Relaxed structures from a DFT study of the gas-phase addition MoOCl4 + BH3 → MoH(BH2O)Cl4

They can include metastable forms and fragments. Learned potentials proposed many of the starting structures.

A free molecule (1 B, 4 Cl, 3 H, 1 Mo and 1 O atoms, singlet), relaxed in ωB97X-D3(BJ):
10
pbc="F F F"
Mo 0.585 -0.302 0.652
B -1.402 0.393 -1.669
H -2.281 -0.231 -2.194
H -1.124 1.525 -1.954
O -0.686 -0.223 -0.704
Cl -0.629 -1.702 1.884
Cl 2.638 0.053 1.749
Cl 1.875 -1.732 -0.51
Cl 0.445 1.968 0.576
H 0.579 0.252 2.169

The reactants' complex (1 B, 4 Cl, 3 H, 1 Mo and 1 O atoms, singlet), relaxed in ωB97X-D3(BJ):
10
pbc="F F F"
Mo 0.105 -0.091 -0.979
Cl 0.422 1.657 0.732
Cl 1.696 -1.55 -0.159
Cl 0.308 -1.342 -2.875
Cl 0.87 1.659 -2.22
O -1.53 -0.105 -1.088
B -0.383 0.252 1.643
H -1.545 0.443 1.831
H -0.3 -0.662 0.69
H 0.357 -0.262 2.426

An intermediate (1 B, 4 Cl, 3 H, 1 Mo and 1 O atoms, singlet), relaxed in ωB97X-D3(BJ):
10
pbc="F F F"
Mo 0.439 0.421 -0.69
Cl 0.883 2.061 0.806
Cl 2.571 -0.292 -0.2
Cl 0.267 -1.551 -1.787
Cl 0.617 1.69 -2.506
O -1.245 0.378 -0.231
B -1.054 -0.518 0.972
H 0.262 -0.665 0.864
H -1.514 -1.608 0.777
H -1.226 0.084 1.994
